Relaxed crystal structures

La2Zn5Al (Cmcm), relaxed in r2SCAN+rVV10:
{"group": "Cmcm", "cell": {"a": 4.516, "b": 16.414, "c": 8.93}, "sites": [["La", "4a", 0, 0, 0], ["La", "4c", 0, 0.2093, 0.25], ["Zn", "4c", 0, 0.405, 0.25], ["Zn", "8f", 0, 0.1834, 0.6082], ["Zn", "8f", 0, 0.349, 0.5172], ["Al", "4c", 0, 0.5603, 0.25]]}

La2Zn5Al (Amm2), relaxed in r2SCAN+rVV10:
{"group": "Amm2", "cell": {"a": 6.591, "b": 4.618, "c": 10.566}, "sites": [["La", "2a", 0, 0, 0.089], ["La", "2b", 0.5, 0, 0.887], ["Al", "2a", 0, 0, 0.7886], ["Zn", "2b", 0.5, 0, 0.19], ["Zn", "4c", 0.3117, 0, 0.6061], ["Zn", "4c", 0.1905, 0, 0.3709]]}

La2Zn5Al (Amm2), relaxed in PBEsol:
{"group": "Amm2", "cell": {"a": 6.529, "b": 4.604, "c": 10.484}, "sites": [["La", "2a", 0, 0, 0.089], ["La", "2b", 0.5, 0, 0.8879], ["Al", "2a", 0, 0, 0.7884], ["Zn", "2b", 0.5, 0, 0.1908], ["Zn", "4c", 0.3104, 0, 0.6066], ["Zn", "4c", 0.1917, 0, 0.371]]}

La2Ni7Al3 (P2/m), relaxed in r2SCAN+rVV10:
{"group": "P2/m", "cell": {"a": 5.142, "b": 4.022, "c": 8.744, "beta": 91.29}, "sites": [["La", "2m", 0.2493, 0, 0.2365], ["Ni", "1b", 0, 0.5, 0], ["Ni", "1e", 0.5, 0.5, 0], ["Ni", "1f", 0, 0.5, 0.5], ["Ni", "2m", 0.253, 0, 0.917], ["Ni", "2m", 0.2502, 0, 0.5804], ["Al", "1h", 0.5, 0.5, 0.5], ["Al", "2n", 0.2388, 0.5, 0.7571]]}

La2MgAl7 (P-4m2), relaxed in r2SCAN+rVV10:
{"group": "P-4m2", "cell": {"a": 4.37, "c": 11.355}, "sites": [["La", "2g", 0, 0.5, 0.2585], ["Mg", "1a", 0, 0, 0], ["Al", "1b", 0.5, 0.5, 0], ["Al", "1c", 0.5, 0.5, 0.5], ["Al", "1d", 0, 0, 0.5], ["Al", "2g", 0, 0.5, 0.6331], ["Al", "2g", 0, 0.5, 0.8575]]}

La2AlGe2 (Immm), relaxed in r2SCAN+rVV10:
{"group": "Immm", "cell": {"a": 9.409, "b": 6.03, "c": 4.284}, "sites": [["La", "4f", 0.2077, 0.5, 0], ["Al", "2a", 0, 0, 0], ["Ge", "4h", 0, 0.2735, 0.5]]}
